Relaxed structures from a DFT study of hexafluoroacetylacetone (enol) adsorbed on bare anatase TiO2(101)

They can include metastable forms and reference structures, such as a clean host or a free molecule. Learned potentials proposed many of the starting structures, and made any amorphous part.

A slab (C5F6H2O98Ti48), relaxed in r2SCAN+rVV10 with the first 36 atoms held:
159
Lattice="11.3252 0 0 0 10.2475 0 0 0 34" pbc="T T F"
O 3.773 1.525 5
O 7.548 1.525 5
O 11.323 1.525 5
O 1.885 6.649 5
O 5.661 6.649 5
O 9.436 6.649 5
O 1.886 3.627 5.66
O 5.661 3.627 5.66
O 9.436 3.627 5.66
O 3.773 8.751 5.66
O 7.548 8.751 5.66
O 11.323 8.751 5.66
Ti 3.774 3.12 5.878
Ti 7.549 3.12 5.878
Ti 11.324 3.12 5.878
Ti 1.886 8.243 5.878
Ti 5.661 8.243 5.878
Ti 9.436 8.243 5.878
Ti 3.773 0.345 6.408
Ti 7.548 0.345 6.408
Ti 11.323 0.345 6.408
O 3.773 5.083 6.402
O 7.548 5.083 6.402
O 11.323 5.083 6.402
Ti 1.885 5.469 6.408
Ti 5.66 5.469 6.408
Ti 9.435 5.469 6.408
O 1.886 10.207 6.402
O 5.661 10.207 6.402
O 9.436 10.207 6.402
O 3.773 2.171 7.378
O 7.549 2.171 7.378
O 11.324 2.171 7.378
O 1.886 7.295 7.378
O 5.661 7.295 7.378
O 9.436 7.295 7.378
O 7.548 10.167 8.449
O 1.885 5.034 8.463
O 5.659 5.039 8.453
O 9.437 5.037 8.453
O 3.775 10.167 8.452
O 11.323 10.169 8.45
Ti 3.775 1.671 9.32
Ti 7.548 1.672 9.319
Ti 11.321 1.673 9.317
Ti 1.888 6.783 9.309
Ti 5.661 6.793 9.321
Ti 9.435 6.79 9.32
O 1.886 2.074 9.37
O 5.66 2.073 9.37
O 9.436 2.074 9.369
O 0.002 7.189 9.373
O 3.772 7.19 9.373
O 7.549 7.193 9.37
O 1.887 8.688 9.928
O 5.659 8.689 9.938
O 9.438 8.689 9.934
O -0.001 3.564 9.957
O 3.772 3.564 9.957
O 7.548 3.565 9.954
Ti 1.886 3.934 10.022
Ti 5.66 3.953 9.998
Ti 9.435 3.951 10.003
Ti 0.002 9.07 9.988
Ti 3.771 9.073 9.993
Ti 7.549 9.074 9.989
O 0.006 0.619 10.844
O 3.764 0.616 10.845
O 7.55 0.614 10.838
O 5.664 5.736 10.844
O 9.433 5.733 10.842
O 1.892 5.729 10.851
O 0.009 8.665 11.941
O 1.883 3.517 12.011
O 5.648 3.535 11.967
O 9.446 3.53 11.975
O 3.766 8.663 11.955
O 7.548 8.666 11.95
Ti 3.778 0.204 12.809
Ti 7.547 0.204 12.804
Ti 11.318 0.213 12.796
Ti 1.892 5.315 12.774
Ti 5.665 5.321 12.815
Ti 9.434 5.315 12.813
O 0.006 5.704 12.848
O 1.884 0.603 12.889
O 5.658 0.593 12.854
O 9.439 0.598 12.858
O 3.772 5.705 12.864
O 7.55 5.698 12.867
O 7.545 2.085 13.423
O 1.89 7.199 13.446
O 5.665 7.206 13.408
O 9.434 7.207 13.394
O 3.772 2.072 13.485
O 11.323 2.066 13.516
Ti 5.663 2.485 13.501
Ti 9.431 2.483 13.521
Ti 0.002 7.59 13.457
Ti 3.774 7.602 13.482
Ti 7.552 7.607 13.478
Ti 1.889 2.445 13.594
O 0.001 9.353 14.314
O 3.777 9.363 14.336
O 7.548 9.362 14.334
O 5.662 4.244 14.356
O 1.887 4.267 14.373
O 9.453 4.251 14.359
O 5.688 2.001 15.442
O 3.847 7.133 15.428
O 7.554 7.117 15.426
O 11.25 7.13 15.396
O 9.335 2.019 15.457
O 1.922 2.08 15.586
Ti 1.887 3.907 16.266
Ti 11.281 8.989 16.305
O 5.67 9.347 16.349
O 1.905 9.4 16.34
Ti 5.668 3.836 16.408
Ti 9.441 3.835 16.408
O -0.001 4.233 16.401
O 3.785 4.238 16.4
O 7.554 4.23 16.392
Ti 7.547 8.944 16.39
Ti 3.812 8.958 16.372
O 9.417 9.337 16.355
O 11.287 0.614 16.901
Ti 5.687 1.06 16.948
Ti 3.791 6.193 16.94
Ti 7.555 6.176 16.936
Ti 11.314 6.221 16.921
Ti 9.422 1.061 16.969
O 1.888 5.76 16.952
Ti 1.902 0.903 17.104
O 3.815 0.545 17.182
O 7.54 0.524 17.192
O 5.674 5.675 17.175
O 9.435 5.684 17.173
O 0.021 7.836 17.746
O 5.683 2.663 17.812
O 9.463 2.672 17.825
O 3.769 7.806 17.792
O 7.541 7.785 17.802
O 1.905 2.837 17.966
O 1.568 0.374 18.934
F 9.874 0.022 19.187
F 0.844 5.096 19.345
F 3.039 5.146 19.304
C 1.98 2.992 19.38
C 0.683 0.999 19.699
H 3.18 1.575 19.846
O 3.21 2.541 19.849
C 1.966 4.48 19.786
C 0.8 2.295 19.999
C 10.838 0.175 20.183
F 11.19 9.195 20.534
H 0.091 2.822 20.619
F 1.986 4.609 21.105
F 10.202 0.754 21.201

A slab (C5F6H2O98Ti48), relaxed in r2SCAN+rVV10 with the first 36 atoms held:
159
Lattice="11.3252 0 0 0 10.2475 0 0 0 34" pbc="T T F"
O 3.773 1.525 5
O 7.548 1.525 5
O 11.323 1.525 5
O 1.885 6.649 5
O 5.661 6.649 5
O 9.436 6.649 5
O 1.886 3.627 5.66
O 5.661 3.627 5.66
O 9.436 3.627 5.66
O 3.773 8.751 5.66
O 7.548 8.751 5.66
O 11.323 8.751 5.66
Ti 3.774 3.12 5.878
Ti 7.549 3.12 5.878
Ti 11.324 3.12 5.878
Ti 1.886 8.243 5.878
Ti 5.661 8.243 5.878
Ti 9.436 8.243 5.878
Ti 3.773 0.345 6.408
Ti 7.548 0.345 6.408
Ti 11.323 0.345 6.408
O 3.773 5.083 6.402
O 7.548 5.083 6.402
O 11.323 5.083 6.402
Ti 1.885 5.469 6.408
Ti 5.66 5.469 6.408
Ti 9.435 5.469 6.408
O 1.886 10.207 6.402
O 5.661 10.207 6.402
O 9.436 10.207 6.402
O 3.773 2.171 7.378
O 7.549 2.171 7.378
O 11.324 2.171 7.378
O 1.886 7.295 7.378
O 5.661 7.295 7.378
O 9.436 7.295 7.378
O 7.548 10.165 8.448
O 1.886 5.035 8.463
O 5.659 5.039 8.452
O 9.438 5.039 8.452
O 3.774 10.166 8.451
O 11.323 10.166 8.451
Ti 3.775 1.67 9.32
Ti 7.549 1.672 9.319
Ti 11.323 1.671 9.319
Ti 1.887 6.779 9.312
Ti 5.66 6.794 9.32
Ti 9.436 6.794 9.321
O 1.886 2.071 9.373
O 5.661 2.072 9.37
O 9.437 2.072 9.371
O 0.002 7.19 9.372
O 3.771 7.19 9.372
O 7.548 7.193 9.369
O 7.549 3.565 9.949
O 1.886 8.688 9.935
O 5.66 8.689 9.938
O 9.438 8.689 9.937
O -0.001 3.564 9.953
O 3.773 3.563 9.952
Ti 1.886 3.935 10.025
Ti 5.661 3.952 9.995
Ti 9.436 3.953 9.995
Ti 0.004 9.07 9.99
Ti 3.769 9.072 9.991
Ti 7.548 9.073 9.987
O 0.007 0.614 10.845
O 3.766 0.613 10.845
O 7.549 0.61 10.839
O 5.661 5.736 10.843
O 9.435 5.736 10.843
O 1.888 5.729 10.851
O 1.887 3.518 12.002
O 5.652 3.534 11.963
O 9.445 3.535 11.964
O 0.001 8.659 11.953
O 3.771 8.66 11.954
O 7.55 8.657 11.954
Ti 3.779 0.2 12.807
Ti 7.548 0.197 12.804
Ti 11.321 0.202 12.801
Ti 1.887 5.301 12.785
Ti 5.662 5.321 12.812
Ti 9.436 5.322 12.814
O 1.886 0.589 12.886
O 5.66 0.587 12.854
O 9.438 0.589 12.854
O 0.003 5.703 12.855
O 3.77 5.699 12.865
O 7.549 5.704 12.859
O 7.548 2.08 13.418
O 1.887 7.2 13.426
O 5.66 7.2 13.427
O 9.437 7.199 13.43
O 3.775 2.069 13.472
O 11.324 2.066 13.481
Ti 5.665 2.48 13.492
Ti 9.435 2.479 13.491
Ti 0.006 7.591 13.475
Ti 3.767 7.597 13.478
Ti 7.548 7.602 13.482
Ti 1.888 2.438 13.591
O 5.667 4.239 14.35
O 3.777 9.356 14.337
O 7.548 9.359 14.338
O 11.32 9.352 14.334
O 9.446 4.244 14.353
O 1.874 4.253 14.374
O 5.694 2 15.436
O 9.382 2.008 15.427
O 3.776 7.123 15.425
O 7.543 7.114 15.433
O 11.323 7.115 15.424
O 1.906 2.028 15.544
Ti 1.881 3.883 16.301
Ti 11.305 8.982 16.341
Ti 5.656 3.836 16.394
Ti 9.431 3.839 16.394
O 0.002 4.229 16.41
O 3.776 4.243 16.368
O 7.549 4.228 16.39
Ti 7.541 8.943 16.389
Ti 3.791 8.963 16.37
O 5.666 9.346 16.355
O 9.422 9.34 16.356
O 1.89 9.389 16.368
Ti 5.678 1.059 16.941
Ti 9.414 1.051 16.92
Ti 3.778 6.192 16.937
Ti 7.547 6.176 16.942
Ti 11.32 6.207 16.951
O 3.804 0.555 17.141
O 11.289 0.58 17.054
Ti 1.906 0.962 17.126
O 1.887 5.698 17.141
O 7.542 0.53 17.179
O 5.662 5.675 17.165
O 9.436 5.681 17.156
O 5.653 2.666 17.803
O 9.426 2.655 17.795
O 3.792 7.803 17.785
O 7.544 7.784 17.804
O 11.31 7.828 17.777
O 1.934 2.772 17.871
H 1.358 2.889 18.717
O 1.716 0.418 19.035
O 0.326 3.101 19.709
C 0.839 0.108 19.899
F 1.884 8.213 19.891
C 10.903 2.249 20.199
C 11.09 0.85 20.348
F 9.336 4.028 20.459
F 8.556 2.011 20.602
C 1.064 8.991 20.585
F 11.237 8.337 20.784
C 9.615 2.794 20.865
H 10.391 0.342 21
F 1.623 9.204 21.794
F 9.777 2.819 22.202

A slab (C5F6H2O98Ti48), relaxed in r2SCAN+rVV10 with the first 36 atoms held:
159
Lattice="11.3252 0 0 0 10.2475 0 0 0 34" pbc="T T F"
O 3.773 1.525 5
O 7.548 1.525 5
O 11.323 1.525 5
O 1.885 6.649 5
O 5.661 6.649 5
O 9.436 6.649 5
O 1.886 3.627 5.66
O 5.661 3.627 5.66
O 9.436 3.627 5.66
O 3.773 8.751 5.66
O 7.548 8.751 5.66
O 11.323 8.751 5.66
Ti 3.774 3.12 5.878
Ti 7.549 3.12 5.878
Ti 11.324 3.12 5.878
Ti 1.886 8.243 5.878
Ti 5.661 8.243 5.878
Ti 9.436 8.243 5.878
Ti 3.773 0.345 6.408
Ti 7.548 0.345 6.408
Ti 11.323 0.345 6.408
O 3.773 5.083 6.402
O 7.548 5.083 6.402
O 11.323 5.083 6.402
Ti 1.885 5.469 6.408
Ti 5.66 5.469 6.408
Ti 9.435 5.469 6.408
O 1.886 10.207 6.402
O 5.661 10.207 6.402
O 9.436 10.207 6.402
O 3.773 2.171 7.378
O 7.549 2.171 7.378
O 11.324 2.171 7.378
O 1.886 7.295 7.378
O 5.661 7.295 7.378
O 9.436 7.295 7.378
O 5.66 5.044 8.45
O 9.437 5.042 8.448
O 1.885 5.041 8.455
O 0 10.164 8.453
O 3.774 10.16 8.467
O 7.547 10.163 8.45
Ti 3.775 1.639 9.314
Ti 7.547 1.671 9.319
Ti 11.323 1.672 9.32
Ti 1.889 6.8 9.309
Ti 5.66 6.797 9.318
Ti 9.436 6.797 9.318
O 1.888 2.069 9.371
O 5.659 2.067 9.371
O 9.437 2.07 9.368
O 0.001 7.194 9.373
O 3.772 7.193 9.378
O 7.548 7.195 9.37
O 0.001 3.564 9.943
O 3.772 3.567 9.938
O 7.547 3.565 9.939
O 1.886 8.687 9.948
O 9.437 8.69 9.945
Ti 1.895 3.937 9.991
Ti 5.652 3.946 9.987
Ti 9.436 3.95 9.986
O 5.66 8.688 9.95
Ti 0 9.076 9.995
Ti 7.547 9.076 9.993
Ti 3.774 9.06 10.056
O 0.004 0.615 10.845
O 7.551 0.612 10.841
O 1.896 5.736 10.847
O 5.655 5.739 10.843
O 9.436 5.736 10.838
O 3.768 0.614 10.857
O 5.65 3.538 11.948
O 1.891 3.533 11.977
O 9.441 3.538 11.952
O 0.007 8.663 11.96
O 3.771 8.652 11.999
O 7.541 8.66 11.961
Ti 3.781 0.15 12.812
Ti 7.547 0.2 12.81
Ti 11.318 0.203 12.81
Ti 5.661 5.333 12.796
Ti 9.436 5.327 12.801
Ti 1.894 5.353 12.761
O 1.889 0.589 12.879
O 5.658 0.582 12.856
O 9.439 0.584 12.857
O 0.004 5.715 12.852
O 3.772 5.707 12.892
O 7.549 5.712 12.858
O 7.55 2.081 13.41
O 9.436 7.208 13.413
O 0.001 2.074 13.452
O 3.772 2.078 13.461
Ti 1.9 2.452 13.493
Ti 5.652 2.473 13.467
Ti 9.435 2.484 13.478
O 1.886 7.198 13.463
O 5.663 7.197 13.463
Ti 7.549 7.607 13.491
Ti 11.322 7.602 13.485
Ti 3.776 7.564 13.657
O 5.67 4.235 14.33
O 9.453 4.243 14.336
O 0.003 9.365 14.347
O 7.548 9.367 14.347
O 1.88 4.257 14.357
O 3.779 9.373 14.377
O 5.699 2 15.412
O 9.407 2.003 15.424
O 7.58 7.128 15.437
O 11.271 7.13 15.424
O 1.879 2.037 15.496
O 3.776 7.138 15.529
Ti 1.929 3.976 16.24
Ti 5.685 3.86 16.334
O 7.567 4.239 16.345
Ti 9.452 3.828 16.382
O 0.001 4.223 16.383
O 3.786 4.24 16.358
Ti 3.813 8.915 16.392
Ti 7.542 8.955 16.397
Ti 11.288 8.964 16.374
O 1.888 9.369 16.397
O 5.675 9.358 16.383
O 9.427 9.351 16.376
Ti 1.906 0.964 16.917
Ti 5.667 1.077 16.922
Ti 9.423 1.062 16.927
Ti 7.577 6.183 16.942
Ti 11.303 6.191 16.932
O 1.862 5.72 17.043
O 3.788 0.589 17.095
O 11.309 0.569 17.094
O 7.548 0.552 17.165
O 5.707 5.676 17.158
O 9.44 5.661 17.188
Ti 3.832 6.152 17.285
O 5.683 2.7 17.77
O 9.441 2.662 17.798
O 7.555 7.79 17.807
O 11.299 7.802 17.786
O 1.913 2.709 17.905
O 3.84 7.874 17.874
O 3.595 5.341 19.002
H 4.159 3.124 19.097
F 1.781 0.472 19.188
C 2.258 2.789 19.298
O 3.581 2.455 19.497
C 2.566 5.201 19.812
C 1.493 1.609 19.938
F 0.176 1.772 19.892
C 1.845 4.078 19.947
F 1.835 7.451 19.872
H 1.016 4.06 20.64
C 2.252 6.435 20.643
F 1.858 1.353 21.176
F 3.348 6.847 21.294
F 1.293 6.202 21.552

A slab (C5F6H2O98Ti48), relaxed in r2SCAN+rVV10 with the first 36 atoms held:
159
Lattice="11.3252 0 0 0 10.2475 0 0 0 34" pbc="T T F"
O 3.773 1.525 5
O 7.548 1.525 5
O 11.323 1.525 5
O 1.885 6.649 5
O 5.661 6.649 5
O 9.436 6.649 5
O 1.886 3.627 5.66
O 5.661 3.627 5.66
O 9.436 3.627 5.66
O 3.773 8.751 5.66
O 7.548 8.751 5.66
O 11.323 8.751 5.66
Ti 3.774 3.12 5.878
Ti 7.549 3.12 5.878
Ti 11.324 3.12 5.878
Ti 1.886 8.243 5.878
Ti 5.661 8.243 5.878
Ti 9.436 8.243 5.878
Ti 3.773 0.345 6.408
Ti 7.548 0.345 6.408
Ti 11.323 0.345 6.408
O 3.773 5.083 6.402
O 7.548 5.083 6.402
O 11.323 5.083 6.402
Ti 1.885 5.469 6.408
Ti 5.66 5.469 6.408
Ti 9.435 5.469 6.408
O 1.886 10.207 6.402
O 5.661 10.207 6.402
O 9.436 10.207 6.402
O 3.773 2.171 7.378
O 7.549 2.171 7.378
O 11.324 2.171 7.378
O 1.886 7.295 7.378
O 5.661 7.295 7.378
O 9.436 7.295 7.378
O 3.773 10.167 8.45
O 7.549 10.167 8.45
O 11.323 10.166 8.449
O 1.886 5.038 8.453
O 5.66 5.035 8.46
O 9.434 5.038 8.452
Ti 3.774 1.673 9.318
Ti 7.547 1.673 9.319
Ti 11.323 1.672 9.32
Ti 1.885 6.791 9.321
Ti 5.661 6.781 9.321
Ti 9.436 6.793 9.322
O 1.886 2.072 9.37
O 5.66 2.072 9.371
O 9.435 2.073 9.369
O 3.774 7.189 9.372
O 7.548 7.19 9.372
O 11.324 7.192 9.37
O 1.886 8.689 9.937
O 5.661 8.688 9.933
O 9.435 8.689 9.938
O 3.774 3.564 9.953
O 7.547 3.564 9.953
O 11.323 3.565 9.95
Ti 5.66 3.947 10.015
Ti 1.886 3.951 9.997
Ti 9.435 3.952 9.995
Ti 3.776 9.07 9.985
Ti 7.546 9.072 9.985
Ti 11.324 9.075 9.987
O 3.777 0.613 10.843
O 7.543 0.613 10.843
O 11.322 0.612 10.84
O 1.883 5.732 10.845
O 9.438 5.733 10.845
O 5.663 5.728 10.851
O 3.778 8.657 11.946
O 7.545 8.658 11.949
O 1.889 3.527 11.969
O 5.659 3.517 11.992
O 9.431 3.529 11.966
O 11.324 8.659 11.954
Ti 3.773 0.202 12.797
Ti 7.545 0.203 12.799
Ti 11.322 0.197 12.806
Ti 1.884 5.311 12.814
Ti 5.662 5.292 12.82
Ti 9.439 5.313 12.815
O 1.886 0.588 12.854
O 5.659 0.582 12.874
O 9.434 0.586 12.855
O -0.001 5.696 12.865
O 3.775 5.694 12.856
O 7.547 5.695 12.862
O 11.321 2.075 13.438
O 1.885 7.195 13.419
O 5.662 7.193 13.429
O 9.438 7.197 13.418
O 3.773 2.064 13.474
O 7.546 2.066 13.466
Ti 1.884 2.471 13.503
Ti 9.436 2.475 13.494
Ti 0 7.6 13.477
Ti 3.777 7.586 13.462
Ti 7.546 7.59 13.463
Ti 5.659 2.462 13.559
O 3.76 9.346 14.329
O 0 9.356 14.341
O 7.554 9.35 14.335
O 1.893 4.235 14.358
O 5.659 4.231 14.375
O 9.434 4.234 14.357
O 1.85 1.99 15.447
O 9.45 1.992 15.442
O 3.765 7.104 15.406
O 7.569 7.11 15.413
O 11.32 7.114 15.427
O 5.669 1.983 15.51
Ti 3.769 8.969 16.326
Ti 7.536 8.983 16.34
O 5.66 9.357 16.336
Ti 1.886 3.828 16.397
Ti 5.663 3.803 16.416
Ti 9.438 3.823 16.404
O 3.777 4.207 16.417
O 7.552 4.225 16.398
O 11.319 4.221 16.395
Ti 11.32 8.945 16.387
O 1.877 9.341 16.374
O 9.437 9.342 16.363
Ti 9.444 1.043 16.942
Ti 3.779 6.178 16.919
Ti 7.549 6.172 16.907
Ti 11.324 6.172 16.929
Ti 1.871 1.05 16.959
O 3.755 0.56 17.084
Ti 5.662 1.033 17.078
O 1.887 5.676 17.148
O 5.666 5.685 17.135
O 7.564 0.533 17.16
O 11.315 0.528 17.185
O 9.432 5.674 17.162
O 9.434 2.649 17.813
O 1.867 2.668 17.808
O 3.79 7.798 17.765
O 7.51 7.806 17.783
O 11.321 7.775 17.803
O 5.697 2.679 17.858
O 5.489 10.094 19.105
H 6.417 7.92 19.153
F 2.33 0.373 19.49
F 3.866 1.908 19.733
O 6.061 7.237 19.781
C 4.56 9.874 19.889
F 3.935 5.462 19.986
C 3.486 0.719 20.141
C 4.975 7.503 20.434
C 4.294 8.671 20.592
C 4.408 6.209 21.01
H 3.411 8.64 21.212
F 3.175 0.787 21.442
F 5.344 5.498 21.634
F 3.401 6.421 21.858

A slab (C5F6H2O98Ti48), relaxed in r2SCAN+rVV10 with the first 36 atoms held:
159
Lattice="11.3252 0 0 0 10.2475 0 0 0 34" pbc="T T F"
O 3.773 1.525 5
O 7.548 1.525 5
O 11.323 1.525 5
O 1.885 6.649 5
O 5.661 6.649 5
O 9.436 6.649 5
O 1.886 3.627 5.66
O 5.661 3.627 5.66
O 9.436 3.627 5.66
O 3.773 8.751 5.66
O 7.548 8.751 5.66
O 11.323 8.751 5.66
Ti 3.774 3.12 5.878
Ti 7.549 3.12 5.878
Ti 11.324 3.12 5.878
Ti 1.886 8.243 5.878
Ti 5.661 8.243 5.878
Ti 9.436 8.243 5.878
Ti 3.773 0.345 6.408
Ti 7.548 0.345 6.408
Ti 11.323 0.345 6.408
O 3.773 5.083 6.402
O 7.548 5.083 6.402
O 11.323 5.083 6.402
Ti 1.885 5.469 6.408
Ti 5.66 5.469 6.408
Ti 9.435 5.469 6.408
O 1.886 10.207 6.402
O 5.661 10.207 6.402
O 9.436 10.207 6.402
O 3.773 2.171 7.378
O 7.549 2.171 7.378
O 11.324 2.171 7.378
O 1.886 7.295 7.378
O 5.661 7.295 7.378
O 9.436 7.295 7.378
O 11.324 10.166 8.449
O 1.888 5.039 8.452
O 5.661 5.035 8.463
O 9.434 5.04 8.452
O 3.773 10.167 8.452
O 7.549 10.166 8.451
Ti 3.773 1.671 9.319
Ti 7.55 1.67 9.32
Ti 11.324 1.672 9.319
Ti 1.886 6.794 9.321
Ti 5.662 6.779 9.312
Ti 9.436 6.794 9.32
O 1.887 2.072 9.371
O 5.661 2.071 9.372
O 9.436 2.072 9.37
O 3.777 7.19 9.373
O 7.546 7.191 9.372
O 11.323 7.193 9.369
O 11.324 3.566 9.949
O 1.887 8.689 9.938
O 5.661 8.688 9.936
O 9.435 8.689 9.938
O 3.774 3.564 9.953
O 7.548 3.564 9.952
Ti 5.661 3.935 10.025
Ti 1.886 3.953 9.995
Ti 9.436 3.952 9.995
Ti 3.779 9.071 9.991
Ti 7.544 9.073 9.991
Ti 11.324 9.074 9.987
O 3.782 0.614 10.845
O 7.541 0.614 10.845
O 11.324 0.611 10.839
O 1.885 5.737 10.843
O 9.436 5.736 10.843
O 5.663 5.729 10.852
O 1.895 3.536 11.964
O 5.662 3.519 12.003
O 9.427 3.534 11.963
O 0 8.658 11.954
O 3.776 8.659 11.953
O 7.546 8.66 11.954
Ti 3.771 0.203 12.801
Ti 7.554 0.201 12.808
Ti 11.323 0.198 12.804
Ti 1.886 5.323 12.814
Ti 5.663 5.303 12.784
Ti 9.437 5.322 12.812
O 1.888 0.59 12.854
O 5.661 0.59 12.887
O 9.435 0.588 12.855
O -0.001 5.705 12.86
O 3.778 5.704 12.855
O 7.545 5.7 12.865
O 11.323 2.081 13.418
O 1.887 7.2 13.431
O 5.662 7.201 13.427
O 9.436 7.201 13.427
O 3.774 2.067 13.482
O 7.55 2.07 13.472
Ti 1.885 2.48 13.491
Ti 9.44 2.481 13.492
Ti 3.781 7.592 13.476
Ti 7.543 7.598 13.479
Ti 11.324 7.603 13.483
Ti 5.663 2.439 13.592
O 9.442 4.24 14.35
O 3.77 9.353 14.334
O 7.552 9.357 14.338
O 11.323 9.361 14.338
O 1.896 4.245 14.353
O 5.65 4.254 14.374
O 1.832 2.009 15.427
O 9.469 2.001 15.436
O 3.774 7.116 15.425
O 7.551 7.124 15.425
O 11.318 7.116 15.433
O 5.681 2.03 15.545
Ti 5.656 3.885 16.301
Ti 3.755 8.983 16.341
Ti 1.882 3.841 16.394
Ti 9.431 3.838 16.394
O -0.001 4.23 16.39
O 3.778 4.231 16.41
O 7.552 4.245 16.367
Ti 11.316 8.944 16.389
Ti 7.566 8.965 16.37
O 1.872 9.342 16.357
O 9.441 9.347 16.356
O 5.665 9.391 16.369
Ti 1.865 1.053 16.921
Ti 9.454 1.061 16.942
Ti 7.554 6.194 16.938
Ti 11.323 6.178 16.943
Ti 3.77 6.209 16.952
O 3.739 0.582 17.055
O 7.58 0.557 17.141
Ti 5.681 0.964 17.127
O 5.662 5.7 17.142
O 11.318 0.532 17.179
O 1.886 5.682 17.157
O 9.437 5.676 17.166
O 1.877 2.657 17.795
O 9.428 2.668 17.803
O 3.761 7.83 17.778
O 7.567 7.805 17.786
O 11.319 7.785 17.805
O 5.711 2.775 17.871
H 5.136 2.895 18.718
O 5.492 0.422 19.036
O 4.104 3.109 19.709
C 4.617 0.115 19.902
F 5.659 8.218 19.895
C 3.356 2.257 20.2
C 3.543 0.858 20.352
F 1.79 4.037 20.46
F 1.008 2.019 20.597
C 4.841 8.999 20.59
F 3.688 8.346 20.791
C 2.067 2.802 20.864
H 2.845 0.351 21.004
F 5.401 9.212 21.797
F 2.225 2.825 22.201

A slab (C5F6H2O98Ti48), relaxed in r2SCAN+rVV10 with the first 36 atoms held:
159
Lattice="11.3252 0 0 0 10.2475 0 0 0 34" pbc="T T F"
O 3.773 1.525 5
O 7.548 1.525 5
O 11.323 1.525 5
O 1.885 6.649 5
O 5.661 6.649 5
O 9.436 6.649 5
O 1.886 3.627 5.66
O 5.661 3.627 5.66
O 9.436 3.627 5.66
O 3.773 8.751 5.66
O 7.548 8.751 5.66
O 11.323 8.751 5.66
Ti 3.774 3.12 5.878
Ti 7.549 3.12 5.878
Ti 11.324 3.12 5.878
Ti 1.886 8.243 5.878
Ti 5.661 8.243 5.878
Ti 9.436 8.243 5.878
Ti 3.773 0.345 6.408
Ti 7.548 0.345 6.408
Ti 11.323 0.345 6.408
O 3.773 5.083 6.402
O 7.548 5.083 6.402
O 11.323 5.083 6.402
Ti 1.885 5.469 6.408
Ti 5.66 5.469 6.408
Ti 9.435 5.469 6.408
O 1.886 10.207 6.402
O 5.661 10.207 6.402
O 9.436 10.207 6.402
O 3.773 2.171 7.378
O 7.549 2.171 7.378
O 11.324 2.171 7.378
O 1.886 7.295 7.378
O 5.661 7.295 7.378
O 9.436 7.295 7.378
O 3.774 10.169 8.448
O 11.322 10.167 8.447
O 1.887 5.038 8.452
O 5.66 5.035 8.467
O 9.434 5.039 8.455
O 7.549 10.166 8.454
Ti 3.774 1.674 9.317
Ti 7.546 1.678 9.307
Ti 11.324 1.674 9.318
Ti 1.887 6.793 9.32
Ti 5.659 6.763 9.315
Ti 9.438 6.792 9.321
O 1.886 2.073 9.371
O 5.663 2.071 9.377
O 9.433 2.072 9.373
O 3.776 7.189 9.372
O 7.547 7.191 9.37
O 11.323 7.191 9.368
O 1.887 8.689 9.934
O 5.663 8.69 9.934
O 9.434 8.688 9.938
O 3.774 3.565 9.954
O 7.549 3.563 9.953
O 11.322 3.566 9.95
Ti 1.887 3.953 9.998
Ti 9.435 3.953 10.001
Ti -0.001 9.073 9.984
Ti 3.781 9.069 9.984
Ti 7.54 9.059 9.987
Ti 5.66 3.937 10.056
O 3.78 0.617 10.841
O 7.54 0.614 10.846
O 11.323 0.612 10.837
O 1.883 5.736 10.842
O 9.432 5.737 10.848
O 5.669 5.735 10.857
O 3.781 8.665 11.94
O 11.318 8.66 11.948
O 1.893 3.536 11.966
O 5.663 3.526 12.005
O 9.426 3.536 11.97
O 7.549 8.658 11.967
Ti -0.001 0.204 12.799
Ti 3.774 0.212 12.791
Ti 7.542 0.234 12.754
Ti 1.888 5.321 12.814
Ti 5.656 5.271 12.814
Ti 9.443 5.322 12.818
O 1.887 0.591 12.857
O 5.664 0.591 12.889
O 9.43 0.592 12.858
O 3.777 5.7 12.853
O 7.548 5.706 12.878
O 11.322 5.705 12.859
O 11.323 2.084 13.414
O 1.887 7.204 13.412
O 5.665 7.203 13.433
O 9.434 7.198 13.447
O 3.771 2.073 13.471
O 7.55 2.071 13.481
Ti 1.885 2.482 13.5
Ti 9.44 2.48 13.499
Ti 0.001 7.607 13.475
Ti 3.785 7.593 13.457
Ti 7.536 7.574 13.478
Ti 5.657 2.443 13.661
O 3.772 9.356 14.319
O 7.547 9.373 14.342
O 11.318 9.364 14.331
O 1.889 4.246 14.355
O 9.434 4.242 14.359
O 5.661 4.256 14.387
O 1.834 2.01 15.442
O 9.505 2.009 15.443
O 0.013 7.122 15.418
O 3.776 7.118 15.393
O 5.645 2.025 15.536
O 7.536 7.15 15.488
Ti 7.518 9.108 16.222
Ti 3.762 8.987 16.316
O 1.874 9.362 16.338
Ti 1.893 3.829 16.404
Ti 5.63 3.793 16.401
Ti 9.462 3.839 16.398
O 0 4.219 16.405
O 3.772 4.221 16.403
O 7.545 4.268 16.395
Ti 11.322 8.956 16.378
O 5.661 9.367 16.373
O 9.44 9.358 16.358
Ti 1.879 1.056 16.945
Ti 9.474 1.06 16.947
Ti 7.526 6.111 16.928
Ti 0.009 6.188 16.925
Ti 3.77 6.205 16.912
O 3.746 0.582 17.058
O 7.576 0.593 17.058
O 1.888 5.678 17.143
O 9.443 5.695 17.12
O 0.002 0.535 17.194
O 5.651 5.712 17.161
Ti 5.631 1.033 17.29
O 3.729 7.814 17.746
O 1.897 2.664 17.813
O 9.42 2.671 17.81
O 0.015 7.789 17.788
O 5.676 2.742 17.891
O 7.523 7.866 17.866
O 5.662 0.229 19.038
C 7.453 8.189 19.262
F 7.699 5.832 19.366
O 8.203 9.325 19.526
H 7.585 10.074 19.532
C 5.293 9.367 19.649
F 2.981 9.974 19.585
F 9.483 7.025 19.763
C 6.043 8.263 19.765
C 8.176 7.003 19.947
H 5.637 7.402 20.274
C 3.956 9.464 20.368
F 3.532 8.281 20.82
F 7.923 6.915 21.243
F 4.071 0.046 21.42
